Relaxed point defects in Sc3PS2 (Immm)

Each is one defect in a periodic cell, named by the atoms that it adds and removes. Nearby atoms may have rearranged, and its site needn't be the most stable one. Unless it was free, the lattice is the bulk crystal's, which may come from another functional.

One interstitial He atom (HeP2S4Sc6), relaxed in r2SCAN with the lattice free:
13
Lattice="-3.7871 5.2743 0.0402 7.5924 0.013 0.0056 -1.8977 2.5911 -5.6166" pbc="T T T"
Sc -1.813 2.603 -5.597
Sc -3.737 5.246 -3.928
Sc 0.062 5.188 -3.873
S 3.862 2.515 -3.833
S 0.06 2.564 -3.754
He 3.874 4.153 -2.143
S -1.705 5.281 -1.873
S 1.844 5.275 -1.871
Sc -1.768 2.558 -1.812
Sc 1.894 2.58 -1.806
P 0.061 2.617 -0.013
P 3.86 2.63 -0.029
Sc 0.056 5.261 0.036

One interstitial Be atom (BeP12S24Sc36), relaxed in r2SCAN with the lattice free:
73
Lattice="0 -10.4938 0 -11.1537 5.2469 0 0 -5.2469 -11.1809" pbc="T T T"
P -3.708 -13.128 -11.18
Sc -3.686 -10.506 -11.176
P -11.144 -7.898 -11.158
P -7.425 -7.881 -11.18
Sc -11.144 -5.272 -11.179
Sc -7.447 -5.259 -11.176
Sc -1.855 -13.143 -9.385
Sc -9.278 -7.896 -9.385
Sc -5.554 -7.87 -9.397
Sc -1.832 -7.888 -9.417
Sc -9.302 -2.641 -9.417
Sc -5.58 -2.623 -9.397
S -9.254 -10.515 -9.347
S -5.576 -10.494 -9.315
S -1.853 -10.519 -9.289
S -9.28 -5.272 -9.289
S -1.879 -5.268 -9.347
S -5.558 -5.247 -9.315
Sc -11.144 -0.188 -7.636
S -7.373 -7.859 -7.516
S -3.688 -7.855 -7.483
S -11.144 -2.693 -7.485
S -7.445 -2.608 -7.483
S -3.761 -2.612 -7.516
Sc -3.733 -10.478 -7.378
S -11.144 -7.946 -7.356
Sc -11.144 -5.26 -7.377
Sc -7.4 -5.232 -7.378
Sc -3.693 -5.233 -7.384
Sc -7.44 0.014 -7.384
P -5.592 -10.475 -5.597
P -1.862 -10.455 -5.597
Sc -5.554 -7.853 -5.597
Sc -1.849 -7.861 -5.597
Sc -9.027 -7.743 -5.597
P -9.272 -5.208 -5.597
P -5.541 -5.228 -5.597
P -1.754 -5.178 -5.597
Sc -9.284 -2.614 -5.597
Sc -5.579 -2.606 -5.597
Sc -2.106 -2.496 -5.597
P -9.379 0.069 -5.597
Be -11.144 1.313 -5.597
Sc -3.733 -10.478 -3.817
Sc -11.144 -5.26 -3.818
Sc -7.4 -5.232 -3.817
Sc -3.693 -5.233 -3.81
Sc -7.44 0.014 -3.81
S -11.144 2.547 -3.839
S -7.373 -7.859 -3.679
S -3.688 -7.855 -3.711
S -11.144 -2.693 -3.71
S -7.445 -2.608 -3.711
S -3.761 -2.612 -3.679
Sc -11.144 -0.188 -3.559
S -9.28 -5.272 -1.906
S -5.558 -5.247 -1.879
S -5.576 0 -1.879
S -1.853 -0.025 -1.906
Sc -5.554 -7.87 -1.798
Sc -1.832 -7.888 -1.778
S -1.879 -5.268 -1.848
Sc -9.302 -2.641 -1.778
Sc -5.58 -2.623 -1.798
Sc -1.855 -2.65 -1.81
S -9.254 -0.021 -1.848
Sc -9.278 2.597 -1.81
Sc -7.447 -5.259 -0.019
P -3.708 -2.635 -0.015
Sc -3.686 -0.012 -0.019
P -11.144 2.596 -0.036
P -7.425 2.612 -0.015
Sc -11.144 5.222 -0.016

One interstitial B atom (BP12S24Sc36), relaxed in r2SCAN with the lattice free:
73
Lattice="0 -10.4858 0 -11.0718 5.2429 0 0 -5.2429 -11.2948" pbc="T T T"
Sc -3.713 -10.48 -11.286
P -3.706 -7.856 -11.291
Sc -11.062 -5.226 -11.291
Sc -7.338 -5.237 -11.286
P -11.062 -2.608 -11.27
P -7.345 -2.614 -11.291
Sc -1.851 -13.09 -9.54
S -9.162 -10.478 -9.473
Sc -5.534 -7.866 -9.482
Sc -1.861 -7.866 -9.497
Sc -9.2 -7.847 -9.54
S -1.889 -5.235 -9.473
Sc -9.19 -2.623 -9.497
Sc -5.517 -2.623 -9.482
S -5.537 -10.488 -9.377
S -1.854 -10.474 -9.407
S -9.197 -5.231 -9.407
S -5.515 -5.246 -9.377
S -11.062 -7.757 -7.753
Sc -11.062 0.004 -7.756
S -11.062 -2.612 -7.565
S -7.411 -7.868 -7.531
S -3.687 -7.867 -7.549
Sc -3.647 -5.252 -7.451
Sc -11.062 -5.207 -7.469
S -7.364 -2.624 -7.548
S -3.64 -2.625 -7.531
Sc -7.405 -0.009 -7.451
Sc -3.697 -10.479 -7.441
Sc -7.355 -5.236 -7.441
P -1.824 -10.519 -5.655
Sc -9.434 -7.932 -5.654
Sc -5.533 -7.869 -5.654
Sc -1.86 -7.912 -5.654
P -9.227 -5.276 -5.654
P -1.717 -5.302 -5.654
P -5.497 -5.245 -5.654
Sc -9.192 -2.669 -5.654
Sc -1.618 -2.69 -5.654
Sc -5.519 -2.626 -5.654
P -9.335 -0.059 -5.654
P -5.555 -0.002 -5.654
B -11.062 0.762 -5.654
Sc -3.696 -10.479 -3.868
Sc -3.647 -5.252 -3.858
Sc -7.355 -5.236 -3.868
Sc -7.405 -0.009 -3.858
S -7.411 -7.868 -3.778
S -3.687 -7.867 -3.76
Sc -11.062 -5.207 -3.84
S -7.364 -2.624 -3.76
S -3.64 -2.625 -3.778
S -11.062 -2.612 -3.744
Sc -11.062 0.004 -3.553
S -11.062 2.729 -3.556
S -1.854 -10.474 -1.902
S -9.197 -5.231 -1.902
S -5.515 -5.246 -1.932
S -5.537 -0.003 -1.932
Sc -5.534 -7.866 -1.827
Sc -1.861 -7.866 -1.812
S -1.889 -5.236 -1.836
Sc -9.19 -2.623 -1.812
Sc -5.517 -2.623 -1.827
Sc -1.851 -2.604 -1.769
S -9.162 0.007 -1.836
Sc -9.2 2.639 -1.769
P -3.706 -7.856 -0.018
Sc -11.062 -5.226 -0.018
Sc -7.338 -5.237 -0.023
P -11.062 -2.608 -0.039
P -7.345 -2.614 -0.018
Sc -3.713 0.006 -0.023

One interstitial H atom (HP12S24Sc36), relaxed in r2SCAN with the lattice free:
73
Lattice="0 -10.4684 0 -11.1399 5.2342 0 0 -5.2342 -11.209" pbc="T T T"
P -11.138 -2.604 -11.204
Sc -1.871 -13.067 -9.476
Sc -9.265 -7.833 -9.476
S -1.857 -10.452 -9.358
Sc -5.575 -7.853 -9.439
Sc -1.867 -7.84 -9.425
S -9.279 -5.218 -9.358
Sc -9.269 -2.605 -9.425
Sc -5.561 -2.619 -9.439
S -9.289 -10.453 -9.333
S -5.561 -10.47 -9.344
S -5.576 -5.236 -9.344
S -1.847 -5.219 -9.333
S -11.138 -7.777 -7.661
S -7.451 -7.861 -7.495
S -3.725 -7.863 -7.508
S -11.138 -2.579 -7.504
S -7.412 -2.629 -7.508
S -3.685 -2.627 -7.495
Sc -3.699 -10.475 -7.418
Sc -11.138 -5.205 -7.423
Sc -7.438 -5.241 -7.418
Sc -3.74 -5.245 -7.429
Sc -7.396 -0.01 -7.429
Sc -11.138 0.085 -7.308
P -5.552 -10.479 -5.625
P -1.844 -10.5 -5.625
Sc -9.434 -7.922 -5.625
Sc -5.575 -7.862 -5.625
Sc -1.861 -7.887 -5.625
P -9.293 -5.265 -5.625
P -1.95 -5.309 -5.625
P -5.585 -5.245 -5.625
Sc -9.275 -2.653 -5.625
Sc -1.703 -2.688 -5.625
Sc -5.562 -2.628 -5.625
P -9.187 -0.075 -5.625
H -11.138 1.344 -5.625
Sc -11.138 0.085 -3.943
Sc -3.699 -10.475 -3.833
S -7.451 -7.861 -3.756
Sc -11.138 -5.205 -3.828
Sc -7.438 -5.241 -3.833
Sc -3.74 -5.245 -3.822
S -3.685 -2.627 -3.756
Sc -7.396 -0.01 -3.822
S -3.725 -7.863 -3.743
S -11.138 -2.579 -3.747
S -7.412 -2.629 -3.743
S -11.138 2.691 -3.59
S -1.857 -10.452 -1.893
S -9.279 -5.218 -1.893
S -5.576 -5.236 -1.907
S -1.847 -5.219 -1.918
S -9.289 0.015 -1.918
S -5.561 -0.002 -1.907
Sc -5.575 -7.853 -1.812
Sc -1.867 -7.84 -1.826
Sc -9.269 -2.605 -1.826
Sc -5.561 -2.619 -1.812
Sc -1.871 -2.599 -1.775
Sc -9.265 2.636 -1.775
P -3.721 -7.842 -0.034
Sc -11.138 -5.22 -0.017
Sc -7.411 -5.225 -0.017
Sc -3.725 -5.225 -0.025
P -11.138 -2.604 -0.046
P -7.415 -2.608 -0.034
P -3.721 -2.608 -0.007
Sc -11.138 0.014 -0.025
Sc -7.411 0.009 -0.025
Sc -3.725 0.009 -0.017
P -7.415 2.627 -0.007

One interstitial O atom (OP12S24Sc36), relaxed in r2SCAN with the lattice free:
73
Lattice="0 -10.4925 0.0134 -11.1917 5.2463 -0.0067 0 -5.232 -11.1984" pbc="T T T"
P -11.19 -7.905 -11.182
P -3.692 -7.814 -11.183
P -7.496 -2.568 -11.19
Sc -11.19 -0.098 -11.041
Sc -1.885 -13.026 -9.407
Sc -9.303 -7.78 -9.414
Sc -5.58 -7.81 -9.419
Sc -1.682 -7.698 -9.413
Sc -5.608 -2.564 -9.426
Sc -9.506 -2.451 -9.42
S -5.546 -10.436 -9.32
S -1.851 -10.401 -9.305
S -9.023 -10.296 -9.322
S -9.337 -5.155 -9.312
S -5.642 -5.19 -9.327
S -2.164 -5.049 -9.328
O -11.19 -1.226 -9.315
Sc -11.19 -0.09 -7.576
S -11.19 -7.918 -7.495
S -7.429 -7.821 -7.477
S -3.699 -7.832 -7.496
S -7.489 -2.585 -7.503
S -3.759 -2.575 -7.484
Sc -3.716 -10.455 -7.365
Sc -11.19 -5.317 -7.361
Sc -7.472 -5.209 -7.372
Sc -3.792 -5.206 -7.355
Sc -7.396 -10.453 -7.348
S -11.19 -2.791 -7.233
P -9.344 -0.008 -5.652
P -5.57 -10.461 -5.577
P -1.869 -10.507 -5.562
Sc -9.308 -7.876 -5.617
Sc -5.583 -7.838 -5.581
P -9.319 -5.261 -5.569
P -1.844 -5.254 -5.646
P -5.617 -5.214 -5.583
Sc -5.605 -2.592 -5.588
Sc -1.88 -2.629 -5.624
Sc -1.904 -7.88 -5.541
Sc -9.284 -2.634 -5.547
Sc -3.74 -10.491 -3.78
Sc -11.19 -5.266 -3.789
Sc -7.448 -5.244 -3.787
Sc -3.732 -5.237 -3.823
Sc -11.19 -0.006 -3.833
Sc -7.456 0.009 -3.83
S -11.19 2.613 -3.769
S -7.456 -7.866 -3.733
S -3.736 -7.864 -3.689
S -11.19 -2.631 -3.693
S -7.452 -2.618 -3.695
S -3.732 -2.62 -3.739
S -1.863 -5.256 -1.911
S -5.563 -5.212 -1.892
S -9.325 -0.01 -1.918
S -5.625 0.034 -1.899
Sc -9.283 2.619 -1.854
S -1.847 -10.49 -1.84
Sc -1.873 -7.864 -1.767
Sc -5.612 -7.836 -1.801
S -9.341 -5.243 -1.847
Sc -9.315 -2.618 -1.774
Sc -5.576 -2.59 -1.808
Sc -1.905 -2.627 -1.848
P -11.19 2.473 -0.231
Sc -3.793 0.049 -0.051
P -3.756 -7.82 -0.006
Sc -7.395 -5.197 -0.044
Sc -3.699 -5.211 -0.016
P -7.432 -2.573 -0.013
Sc -11.19 -0.052 -0.018
Sc -7.489 0.035 -0.023

One interstitial C atom (CP12S24Sc36), relaxed in r2SCAN with the lattice free:
73
Lattice="-0.0265 10.4843 0 11.1268 5.214 0 0.0132 -5.2421 -11.2621" pbc="T T T"
P 3.738 -2.645 -11.253
P 0.007 -2.645 -11.235
Sc 1.884 -2.64 -9.46
Sc 1.869 2.593 -9.531
Sc 5.558 2.608 -9.477
Sc 9.247 2.585 -9.468
Sc 5.569 7.848 -9.466
Sc 9.239 7.81 -9.533
S 1.868 -0.029 -9.403
S 5.565 -0.014 -9.379
S 1.849 5.215 -9.394
S 5.562 5.229 -9.374
S 9.258 5.195 -9.396
S 9.244 10.442 -9.395
S -0.004 2.478 -7.78
Sc 0.006 -0.054 -7.458
Sc 7.398 -0.004 -7.453
S 3.7 2.603 -7.548
S 7.405 2.624 -7.536
S 11.13 2.578 -7.538
S 3.713 7.849 -7.54
S 7.461 7.863 -7.51
Sc 11.102 10.453 -7.469
Sc 3.705 -0.041 -7.447
Sc 7.422 5.244 -7.442
Sc 3.728 5.253 -7.441
P 1.852 -0.023 -5.645
P 5.553 -0.01 -5.645
Sc 1.853 2.609 -5.645
Sc 5.559 2.619 -5.645
Sc 9.275 2.646 -5.645
C 0.404 4.204 -5.645
P 1.873 5.244 -5.645
P 5.575 5.233 -5.645
P 9.295 5.305 -5.645
Sc 1.868 7.843 -5.645
Sc 5.566 7.851 -5.645
Sc 9.698 8.079 -5.645
P 9.136 10.607 -5.645
Sc 0.006 -0.054 -3.832
Sc 3.705 -0.041 -3.843
S 7.405 2.624 -3.754
Sc 7.422 5.244 -3.848
Sc 3.728 5.253 -3.85
S 3.713 7.849 -3.751
S 7.461 7.863 -3.78
Sc 7.372 10.48 -3.837
Sc 11.102 10.453 -3.821
S 11.104 13.063 -3.753
S 3.7 2.603 -3.742
S -0.004 2.478 -3.511
S 1.849 5.215 -1.896
S 5.562 5.229 -1.917
S 9.258 5.195 -1.894
S 9.244 10.442 -1.895
S 1.842 10.455 -1.887
S 5.538 10.47 -1.911
Sc 1.869 2.593 -1.76
Sc 5.558 2.608 -1.814
Sc 1.857 7.844 -1.83
Sc 5.569 7.848 -1.824
Sc 9.239 7.81 -1.757
Sc 9.221 13.07 -1.823
P -0.02 7.839 -0.055
Sc 3.718 5.22 -0.02
Sc 7.397 5.208 -0.02
P 3.711 7.839 -0.037
P 7.387 7.827 0
Sc 7.384 10.45 -0.008
Sc 11.101 10.427 -0.009
Sc 3.704 10.462 -0.008
P 7.374 13.069 -0.028
Sc 11.088 15.669 -0.02

One interstitial N atom (NP12S24Sc36), relaxed in r2SCAN with the lattice free:
73
Lattice="0 -10.4909 -0.0274 -11.1508 5.2454 0.0137 0 5.2163 -11.219" pbc="T T T"
P -3.724 -2.651 -11.229
Sc -7.429 -0.017 -11.208
Sc -3.713 -0.041 -11.226
P -11.149 2.509 -11.21
P -7.423 2.594 -11.215
P -3.697 2.597 -11.223
Sc -7.435 5.204 -11.212
Sc -3.718 5.229 -11.194
P -7.451 7.842 -11.209
Sc -11.149 10.367 -11.173
N -11.149 8.616 -10.074
Sc -5.571 -2.638 -9.445
Sc -1.874 -2.607 -9.437
Sc -9.273 2.639 -9.423
Sc -5.576 2.608 -9.431
Sc -1.8 2.62 -9.446
Sc -9.347 7.865 -9.432
S -1.943 -5.189 -9.289
S -5.559 -0.018 -9.333
S -1.836 -0.001 -9.345
S -9.204 0.056 -9.275
S -9.311 5.244 -9.332
S -5.588 5.228 -9.319
S -7.459 -2.638 -7.516
S -3.729 -2.633 -7.503
S -11.149 2.601 -7.492
S -7.419 2.613 -7.489
S -3.689 2.608 -7.502
Sc -3.746 -5.249 -7.398
Sc -11.149 -0.033 -7.402
Sc -7.401 -0.004 -7.384
Sc -3.71 -0.02 -7.398
Sc -11.149 5.224 -7.368
Sc -7.437 5.226 -7.384
S -11.149 7.826 -7.326
P -1.863 -5.271 -5.62
Sc -9.278 -2.652 -5.562
Sc -5.585 -2.637 -5.616
Sc -1.865 -2.647 -5.621
P -9.284 -0.025 -5.606
P -5.559 -0.015 -5.603
P -1.861 -0.027 -5.596
Sc -9.282 2.599 -5.607
Sc -5.562 2.608 -5.603
P -9.286 5.218 -5.583
P -5.588 5.23 -5.589
Sc -1.869 2.593 -5.549
Sc -3.721 -5.267 -3.832
S -3.756 -2.646 -3.762
Sc -11.149 -0.026 -3.81
Sc -7.426 -0.022 -3.818
Sc -3.714 -0.028 -3.807
S -11.149 2.59 -3.756
Sc -11.149 5.21 -3.791
Sc -7.433 5.217 -3.793
S -11.149 -2.654 -3.703
S -7.422 -2.65 -3.714
S -7.391 2.599 -3.748
S -3.725 2.596 -3.7
S -5.577 -5.252 -1.889
S -1.878 -5.29 -1.916
Sc -1.937 -2.69 -1.916
S -9.269 -0.045 -1.902
S -5.57 -0.007 -1.875
S -1.856 -0.036 -1.869
Sc -9.21 2.555 -1.903
S -9.291 5.21 -1.855
Sc -1.873 -7.881 -1.798
Sc -9.274 -2.636 -1.785
Sc -5.573 -2.629 -1.79
Sc -5.574 2.616 -1.776
P -11.149 2.422 -0.267
Sc -11.149 -0.123 -0.057

One interstitial F atom (FP12S24Sc36), relaxed in r2SCAN with the lattice free:
73
Lattice="0 -10.4887 0.0134 -11.1906 5.2444 -0.0067 0 -5.2301 -11.2042" pbc="T T T"
P -11.189 -7.888 -11.19
Sc -11.189 -0.032 -11.155
Sc -9.394 -2.523 -9.454
Sc -1.884 -13.039 -9.415
Sc -9.302 -7.794 -9.422
Sc -5.582 -7.815 -9.424
Sc -1.793 -7.768 -9.447
Sc -5.605 -2.571 -9.431
S -5.549 -10.439 -9.324
S -1.853 -10.414 -9.313
S -9.045 -10.326 -9.338
S -9.334 -5.17 -9.32
S -5.637 -5.194 -9.33
S -2.141 -5.081 -9.345
F -11.189 -1.175 -9.268
S -11.189 -7.902 -7.495
S -7.434 -7.822 -7.481
S -3.707 -7.832 -7.496
S -7.48 -2.588 -7.503
S -3.753 -2.578 -7.488
Sc -7.405 -10.451 -7.355
Sc -3.718 -10.454 -7.369
Sc -11.189 -5.306 -7.362
Sc -7.469 -5.21 -7.375
Sc -3.782 -5.207 -7.362
Sc -11.189 -0.019 -7.43
S -11.189 -2.769 -7.28
P -5.573 -10.46 -5.582
P -1.869 -10.497 -5.57
Sc -9.313 -7.872 -5.614
Sc -1.893 -7.871 -5.555
Sc -5.584 -7.838 -5.591
P -9.318 -5.253 -5.577
P -5.614 -5.216 -5.589
P -1.856 -5.247 -5.627
Sc -9.294 -2.627 -5.562
Sc -5.603 -2.593 -5.597
Sc -1.873 -2.627 -5.62
P -9.331 -0.002 -5.633
Sc -3.738 -10.484 -3.789
Sc -11.189 -5.257 -3.799
Sc -7.449 -5.239 -3.796
Sc -3.73 -5.231 -3.823
Sc -11.189 0 -3.827
Sc -7.457 0.013 -3.83
S -11.189 2.619 -3.758
S -7.455 -7.857 -3.732
S -3.734 -7.858 -3.697
S -11.189 -2.626 -3.699
S -7.453 -2.614 -3.703
S -3.732 -2.613 -3.739
S -1.852 -10.483 -1.851
S -9.335 -5.239 -1.858
S -5.564 -5.215 -1.899
S -1.863 -5.249 -1.905
S -9.324 -0.005 -1.911
S -5.623 0.029 -1.905
Sc -1.869 -7.862 -1.767
Sc -5.607 -7.837 -1.799
Sc -9.318 -2.617 -1.774
Sc -5.58 -2.593 -1.806
Sc -1.892 -2.624 -1.838
Sc -9.295 2.62 -1.844
P -11.189 2.513 -0.172
Sc -3.796 0.046 -0.051
P -3.751 -7.823 -0.007
Sc -7.391 -5.199 -0.044
Sc -3.704 -5.214 -0.018
P -7.435 -2.578 -0.013
P -3.709 -2.587 0
Sc -11.189 -0.044 -0.022
Sc -7.482 0.031 -0.025
P -7.478 2.657 -0.006
